Relaxed structures: I41/amd Sn(100) on Fd-3m ScNi2(100)

6 cells of Sn(100) on 5 of ScNi2(100), with [01-1] along [001]; the film is strained by +5.0% and −0.1% in the plane and −2.9% along its normal. The learned potential PET-MAD placed the film on the substrate, for up to three pairs of terminations. DFT then relaxed up to 6 Å on each side of the interface, with the rest of the substrate held and the rest of the film rigid, and the same atoms of each slab alone.

The interface (Ni70Sc35Sn48), relaxed in r2SCAN+rVV10:
153
Lattice="4.835 4.835 0 -14.505 9.67 0 0 0 34.56" pbc="T T F"
Sc -2.418 4.831 6.647
Sc 2.417 4.831 6.647
Sc -12.088 9.666 6.647
Sc -7.253 9.666 6.647
Sc -2.418 9.666 6.647
Ni 0.003 1.257 7.446
Ni -4.831 3.576 7.448
Ni 0.004 3.576 7.448
Ni -4.832 6.092 7.446
Ni 0.003 6.092 7.446
Ni -9.666 8.411 7.448
Ni -4.831 8.411 7.448
Ni -9.667 10.927 7.446
Ni -4.832 10.927 7.446
Ni -9.666 13.246 7.448
Sc -2.418 2.415 8.362
Sc 2.417 2.415 8.362
Sc -7.253 7.25 8.362
Sc -2.418 7.25 8.362
Sc -7.253 12.085 8.362
Ni -6.051 4.835 9.07
Ni -3.624 4.835 9.073
Ni -1.216 4.835 9.07
Ni 1.211 4.835 9.073
Ni 3.619 4.835 9.07
Ni -13.294 9.67 9.073
Ni -10.886 9.67 9.07
Ni -8.459 9.67 9.073
Ni -6.051 9.67 9.07
Ni -3.624 9.67 9.073
Sc 0 2.418 10
Sc -9.67 7.253 10
Sc -4.835 7.253 10
Sc 0 7.253 10
Sc -9.67 12.088 10
Ni -2.416 3.632 10.81
Ni 2.419 3.632 10.81
Ni -7.251 6.037 10.809
Ni -2.416 6.037 10.809
Ni 2.419 6.037 10.809
Ni -12.086 8.467 10.81
Ni -7.251 8.467 10.81
Ni -2.416 8.467 10.81
Ni -12.086 10.872 10.809
Ni -7.251 10.872 10.809
Sc 0 0.001 11.676
Sc -4.835 4.836 11.676
Sc 0 4.836 11.676
Sc -9.67 9.671 11.676
Sc -4.835 9.671 11.676
Ni -1.209 2.44 12.525
Ni 1.216 2.442 12.511
Ni -8.457 7.233 12.515
Ni -1.215 7.211 12.508
Ni 1.21 7.228 12.523
Ni -6.048 7.26 12.518
Ni -3.624 7.268 12.51
Ni -10.88 12.093 12.498
Ni -8.453 12.092 12.503
Ni -6.044 12.071 12.512
Sc -2.409 4.792 13.379
Sc -7.256 4.852 13.366
Sc 2.415 4.871 13.415
Sc -7.254 9.638 13.396
Sc -12.092 9.673 13.366
Ni 0.005 1.238 14.193
Ni -4.868 3.595 14.166
Ni -4.827 6.035 14.177
Ni -4.85 8.45 14.24
Ni -9.655 8.452 14.188
Ni -9.656 10.889 14.178
Ni -4.84 10.872 14.24
Ni -9.675 13.31 14.179
Ni 0.024 3.63 14.265
Ni 0.001 6.035 14.268
Sc -2.448 7.239 15.082
Sc -12.089 12.08 15.085
Sc -7.181 12.088 15.098
Sc -2.426 2.426 15.214
Sc -7.261 7.23 15.209
Ni -3.658 4.734 15.812
Ni -6.043 4.843 15.809
Ni -13.293 9.689 15.827
Ni -10.883 9.662 15.814
Ni -1.267 4.797 15.92
Ni 3.665 4.887 15.871
Ni -8.484 9.671 15.867
Ni -6.105 9.662 15.908
Ni -3.59 9.668 15.881
Ni 1.268 4.847 15.986
Sc -9.627 12.124 16.745
Sc 0.088 2.637 16.964
Sc -9.726 6.872 17.084
Sc -0.017 6.912 17.052
Sc -4.854 7.719 17.13
Ni -2.639 6.069 17.432
Ni -2.239 8.38 17.473
Ni -12.123 8.469 17.509
Ni -12.099 10.883 17.519
Ni 2.67 3.641 17.622
Ni -7.416 8.433 17.627
Ni -2.554 3.646 17.741
Ni -7.22 5.985 17.688
Ni 2.631 6.07 17.707
Ni -7.361 10.834 17.674
Sn -4.889 4.985 18.179
Sn -9.765 9.635 18.297
Sn -14.302 9.665 18.536
Sn 1.157 4.644 19.361
Sn -3.172 9.057 19.632
Sn -6.059 9.385 19.563
Sn -1.091 2.658 19.705
Sn -1.768 5.959 19.677
Sn -11.348 11.847 19.704
Sn -6.705 12.31 19.71
Sn -8.231 7.244 19.765
Sn -4.016 2.806 19.943
Sn -9.549 13.564 21.665
Sn -9.191 10.579 22.337
Sn 1.346 5.225 22.355
Sn -11.473 8.582 22.432
Sn -6.211 10.118 22.442
Sn -0.871 1.871 22.505
Sn 2.131 2.28 22.506
Sn -1.657 5.156 22.546
Sn -5.288 7.018 22.537
Sn -2.571 8.315 22.452
Sn -4.464 4.082 22.56
Sn -8.273 6.546 22.612
Sn -1.224 3.099 25.331
Sn 1.483 4.322 25.337
Sn 4.417 4.711 25.331
Sn -4.964 5.933 25.337
Sn -2.03 6.322 25.331
Sn 0.677 7.545 25.337
Sn -8.476 7.934 25.331
Sn -5.77 9.157 25.337
Sn -2.836 9.546 25.331
Sn -12.217 10.768 25.337
Sn -9.282 11.157 25.331
Sn -6.576 12.38 25.337
Sn -0.848 1.568 27.963
Sn 1.899 2.634 27.972
Sn -4.548 4.246 27.972
Sn -1.654 4.791 27.963
Sn 1.093 5.858 27.972
Sn -8.1 6.403 27.963
Sn -5.354 7.469 27.972
Sn -2.459 8.014 27.963
Sn -11.8 9.081 27.972
Sn -8.906 9.626 27.963
Sn -6.16 10.693 27.972
Sn -9.712 12.85 27.963

The strained slab of I41/amd Sn(100) alone (Sn48), relaxed in r2SCAN+rVV10:
48
Lattice="4.835 4.835 0 -14.505 9.67 0 0 0 21.6" pbc="T T F"
Sn -1.302 3.35 6.721
Sn 1.557 4.019 6.739
Sn 4.333 4.959 6.722
Sn -4.897 5.629 6.734
Sn -2.112 6.574 6.726
Sn -8.564 8.18 6.721
Sn -5.703 8.848 6.742
Sn -2.924 9.792 6.724
Sn -12.146 10.455 6.745
Sn -9.37 11.407 6.722
Sn -6.51 12.071 6.737
Sn 0.752 7.232 6.751
Sn -0.915 1.803 9.358
Sn 1.979 2.339 9.371
Sn -4.468 3.955 9.37
Sn -1.717 5.024 9.357
Sn 1.177 5.552 9.375
Sn -8.167 6.634 9.357
Sn -5.273 7.166 9.37
Sn -2.527 8.246 9.36
Sn -11.718 8.778 9.374
Sn -8.976 9.858 9.352
Sn -6.083 10.398 9.371
Sn -9.777 13.079 9.356
Sn -1.224 3.06 12.238
Sn 1.483 4.282 12.244
Sn 4.417 4.671 12.238
Sn -4.964 5.894 12.244
Sn -2.03 6.283 12.238
Sn 0.677 7.506 12.244
Sn -8.476 7.895 12.238
Sn -5.77 9.117 12.244
Sn -2.836 9.506 12.238
Sn -12.217 10.729 12.244
Sn -9.282 11.118 12.238
Sn -6.576 12.341 12.244
Sn -0.848 1.528 14.871
Sn 1.899 2.595 14.879
Sn -4.548 4.207 14.879
Sn -1.654 4.752 14.871
Sn 1.093 5.818 14.879
Sn -8.1 6.363 14.871
Sn -5.354 7.43 14.879
Sn -2.459 7.975 14.871
Sn -11.8 9.042 14.879
Sn -8.906 9.587 14.871
Sn -6.16 10.653 14.879
Sn -9.712 12.81 14.871

The interface (Ni70Sc35Sn48), relaxed in r2SCAN+rVV10:
153
Lattice="4.835 4.835 0 -14.505 9.67 0 0 0 34.56" pbc="T T F"
Ni -4.836 3.244 6.641
Ni -0.001 3.244 6.641
Ni -9.671 8.079 6.641
Ni -4.836 8.079 6.641
Ni -9.671 12.914 6.641
Sc -2.418 2.343 7.096
Sc -7.253 7.178 7.096
Sc -2.418 7.178 7.096
Sc -12.088 12.013 7.096
Sc -7.253 12.013 7.096
Ni -6.018 4.835 7.955
Ni -3.66 4.836 7.954
Ni -1.183 4.835 7.955
Ni 1.175 4.836 7.954
Ni 3.652 4.835 7.955
Ni -13.33 9.671 7.954
Ni -10.853 9.67 7.955
Ni -8.495 9.671 7.954
Ni -6.018 9.67 7.955
Ni -3.66 9.671 7.954
Sc -0.001 2.349 8.854
Sc -9.671 7.184 8.854
Sc -4.836 7.184 8.854
Sc -0.001 7.184 8.854
Sc -9.671 12.019 8.854
Ni -2.42 3.637 9.621
Ni 2.415 3.637 9.621
Ni -7.255 6.051 9.618
Ni -2.42 6.051 9.618
Ni 2.415 6.051 9.618
Ni -12.09 8.472 9.621
Ni -7.255 8.472 9.621
Ni -2.42 8.472 9.621
Ni -12.09 10.886 9.618
Ni -7.255 10.886 9.618
Sc -4.835 4.809 10.498
Sc 0 4.809 10.498
Sc -9.67 9.644 10.498
Sc -4.835 9.644 10.498
Sc -9.67 14.479 10.498
Ni -3.621 2.417 11.347
Ni -1.218 2.417 11.343
Ni 1.214 2.417 11.347
Ni -8.456 7.252 11.347
Ni -6.053 7.252 11.343
Ni -3.621 7.252 11.347
Ni -1.218 7.252 11.343
Ni -10.889 12.087 11.343
Ni -8.456 12.087 11.347
Ni -6.053 12.087 11.343
Sc -7.253 4.835 12.186
Sc -2.417 4.835 12.186
Sc 2.417 4.835 12.186
Sc -12.088 9.67 12.186
Sc -7.253 9.67 12.186
Ni 0.008 1.202 13.044
Ni -4.809 3.625 13.006
Ni 0.017 3.617 13.048
Ni 0.013 6.032 13.022
Ni -4.82 6.058 13.011
Ni -4.861 8.464 13.035
Ni -4.864 10.878 13.026
Ni -9.674 8.451 13.072
Ni -9.675 10.87 13.067
Ni -9.672 13.297 13.062
Sc -2.367 2.419 13.902
Sc -2.458 7.242 13.896
Sc -7.266 7.258 13.898
Sc -12.075 12.087 13.913
Sc -7.251 12.104 13.917
Ni -6.013 4.856 14.633
Ni -1.205 4.831 14.72
Ni -3.61 4.867 14.693
Ni -6.095 9.673 14.745
Ni -3.584 9.685 14.668
Ni 1.199 4.836 14.777
Ni 3.606 4.847 14.765
Ni -10.916 9.646 14.762
Ni -8.484 9.649 14.787
Ni -13.331 9.673 14.803
Sc 0.018 7.254 15.462
Sc 0.056 2.394 15.612
Sc -9.671 12.118 15.615
Sc -9.687 6.962 15.68
Sc -4.84 7.556 15.681
Ni -7.142 6.034 16.303
Ni -2.336 8.494 16.309
Ni -2.427 3.633 16.4
Ni -2.367 6.098 16.395
Ni 2.433 3.62 16.459
Ni 2.39 6.057 16.467
Ni -7.265 8.405 16.464
Ni -12.139 8.462 16.487
Ni -12.081 10.878 16.486
Ni -7.269 10.9 16.492
Sc -4.753 4.901 17.042
Sc -9.613 9.574 17.177
Sc -0.111 4.947 17.302
Sc 4.659 4.799 17.502
Ni -1.047 2.507 17.972
Ni -0.953 7.452 18.002
Ni -10.678 11.975 18.121
Ni -10.742 7.465 18.195
Sc -5.802 9.622 18.171
Ni -5.906 6.995 18.25
Sn -8.359 6.78 18.416
Sn -3.427 7.409 18.438
Sn 1.305 2.677 18.672
Sn -8.274 11.634 18.855
Sn -12.064 9.682 18.97
Sn -2.651 4.166 19.105
Sn 2.235 5.8 19.176
Sn -5.791 4.592 19.694
Sn -0.544 6.08 20.125
Sn -9.501 9.026 20.227
Sn -10.751 13.087 20.439
Sn -6.178 7.868 20.655
Sn -3.873 9.676 20.968
Sn -7.918 12.013 21.958
Sn -2.56 3.99 22.185
Sn 2.686 5.624 22.314
Sn 0.465 3.501 22.378
Sn -13.554 10.102 22.385
Sn -6.114 5.483 22.487
Sn -3.417 6.975 22.517
Sn -9.873 7.072 22.504
Sn -0.357 7.338 22.694
Sn -10.736 11.093 22.686
Sn -7.688 9.047 22.831
Sn -3.043 4.693 25.347
Sn 2.598 6.305 25.347
Sn -3.849 7.916 25.347
Sn -10.295 9.528 25.347
Sn -4.655 11.14 25.347
Sn -11.101 12.751 25.347
Sn 0.469 2.692 25.353
Sn -5.977 4.304 25.353
Sn -0.336 5.915 25.353
Sn -6.783 7.527 25.353
Sn -13.23 9.139 25.353
Sn -7.589 10.75 25.353
Sn 0.886 1.005 27.988
Sn -2.667 3.162 27.98
Sn 0.08 4.228 27.988
Sn 2.974 4.773 27.98
Sn -6.367 5.84 27.988
Sn -3.473 6.385 27.98
Sn -0.726 7.452 27.988
Sn -9.919 7.997 27.98
Sn -7.173 9.063 27.988
Sn -4.278 9.608 27.98
Sn -10.725 11.22 27.98
Sn -7.978 12.287 27.988

The interface (Ni70Sc35Sn48), relaxed in r2SCAN+rVV10:
153
Lattice="4.835 4.835 0 -14.505 9.67 0 0 0 34.56" pbc="T T F"
Ni 0.001 1.256 6.823
Ni -4.835 3.581 6.825
Ni 0 3.581 6.825
Ni -4.834 6.091 6.823
Ni 0.001 6.091 6.823
Ni -9.67 8.416 6.825
Ni -4.835 8.416 6.825
Ni -9.669 10.926 6.823
Ni -4.834 10.926 6.823
Ni -9.67 13.251 6.825
Sc -2.418 2.417 7.38
Sc 2.417 2.417 7.38
Sc -7.253 7.252 7.38
Sc -2.418 7.252 7.38
Sc -7.253 12.087 7.38
Ni -6.046 4.835 8.395
Ni -3.624 4.836 8.394
Ni -1.211 4.835 8.395
Ni 1.211 4.836 8.394
Ni 3.624 4.835 8.395
Ni -13.294 9.671 8.394
Ni -10.881 9.671 8.395
Ni -8.459 9.671 8.394
Ni -6.046 9.671 8.395
Ni -3.624 9.671 8.394
Sc 0.001 2.417 9.17
Sc -9.669 7.252 9.17
Sc -4.834 7.252 9.17
Sc 0.001 7.252 9.17
Sc -9.669 12.087 9.17
Ni -2.417 3.616 10.047
Ni 2.418 3.616 10.047
Ni -7.251 6.052 10.047
Ni -2.416 6.052 10.047
Ni 2.419 6.052 10.047
Ni -12.087 8.451 10.047
Ni -7.252 8.451 10.047
Ni -2.417 8.451 10.047
Ni -12.086 10.887 10.047
Ni -7.251 10.887 10.047
Sc 0.001 -0.001 10.881
Sc -4.834 4.835 10.881
Sc 0.001 4.835 10.881
Sc -9.669 9.669 10.881
Sc -4.834 9.669 10.881
Ni -3.626 2.418 11.745
Ni -1.209 2.417 11.745
Ni 1.209 2.417 11.745
Ni -10.879 7.253 11.745
Ni -8.461 7.253 11.745
Ni -6.044 7.253 11.745
Ni -3.626 7.253 11.745
Ni -1.209 7.252 11.745
Ni -10.879 12.088 11.745
Ni -8.461 12.088 11.745
Sc -7.255 4.836 12.569
Sc -2.41 4.796 12.588
Sc 2.418 4.864 12.594
Sc -12.084 9.632 12.602
Sc -7.262 9.714 12.602
Ni -4.792 3.616 13.427
Ni -4.805 6.021 13.389
Ni -4.875 8.483 13.396
Ni -4.882 10.89 13.448
Ni 0.022 1.209 13.455
Ni -0.002 3.643 13.474
Ni -0.008 6.041 13.467
Ni -9.67 8.467 13.481
Ni -9.66 10.865 13.485
Ni -9.671 13.299 13.465
Sc -2.36 7.224 14.235
Sc -7.334 7.281 14.243
Sc -12.073 12.081 14.253
Sc -2.413 2.419 14.363
Sc -7.237 12.086 14.393
Ni -6.04 4.825 15.039
Ni -3.638 9.663 15.053
Ni -3.626 4.831 15.192
Ni -1.238 4.851 15.223
Ni 1.211 4.889 15.188
Ni 3.611 4.884 15.15
Ni -13.277 9.65 15.181
Ni -10.874 9.627 15.223
Ni -6.048 9.671 15.211
Ni -8.449 9.65 15.258
Sc -4.848 7.238 15.679
Sc 0.015 2.476 15.917
Sc -9.665 12.032 15.945
Sc -9.672 7.164 16.037
Sc 0.013 7.369 15.961
Ni -7.219 6.038 16.63
Ni -2.427 8.434 16.637
Ni 2.437 3.587 16.75
Ni -12.082 10.932 16.811
Ni -2.526 6.096 16.913
Ni -7.175 8.388 16.919
Ni -2.466 3.628 17.02
Ni 2.43 6.048 17.026
Ni -12.093 8.475 17.038
Ni -7.225 10.854 17.039
Sc 4.777 4.852 17.505
Sc -0.085 4.94 17.585
Sc -4.979 5.045 17.673
Sc -4.639 9.396 17.672
Sc -9.638 9.636 17.72
Sn -7.769 6.647 18.935
Sn -1.853 7.737 18.929
Sn -0.613 2.431 19.025
Sn 1.101 7.146 19.048
Sn -10.733 7.269 19.025
Sn -8.911 12.226 18.999
Sn 2.29 3.952 19.199
Sn -12.139 10.418 19.269
Sn -7.139 9.435 19.376
Sn -2.443 4.937 19.457
Sn -5.261 5.816 20.504
Sn -4.397 8.62 20.559
Sn -9.605 9.816 21.145
Sn -0.872 1.744 21.963
Sn 2.783 3.793 22.111
Sn -7.753 6.348 22.078
Sn -10.673 7.127 22.089
Sn 1.019 7.335 22.076
Sn -1.887 8.14 22.072
Sn -8.817 12.588 22.085
Sn -0.258 4.638 22.35
Sn -12.517 10.568 22.275
Sn -3.244 5.433 22.494
Sn -6.544 9.101 22.451
Sn 0.214 1.428 25.069
Sn -3.01 2.234 25.069
Sn 1.436 4.134 25.075
Sn -1.787 4.94 25.075
Sn -5.01 5.746 25.075
Sn -8.234 6.552 25.075
Sn -1.398 7.874 25.069
Sn -4.621 8.68 25.069
Sn -7.845 9.486 25.069
Sn -11.068 10.292 25.069
Sn -6.622 12.193 25.075
Sn -9.845 12.998 25.075
Sn -1.317 1.804 27.701
Sn 2.973 3.745 27.71
Sn -0.251 4.551 27.71
Sn -3.474 5.356 27.71
Sn -6.698 6.162 27.71
Sn -9.921 6.968 27.71
Sn 0.294 7.445 27.701
Sn -2.929 8.251 27.701
Sn -6.152 9.056 27.701
Sn -9.376 9.862 27.701
Sn -12.599 10.668 27.701
Sn -8.309 12.609 27.71
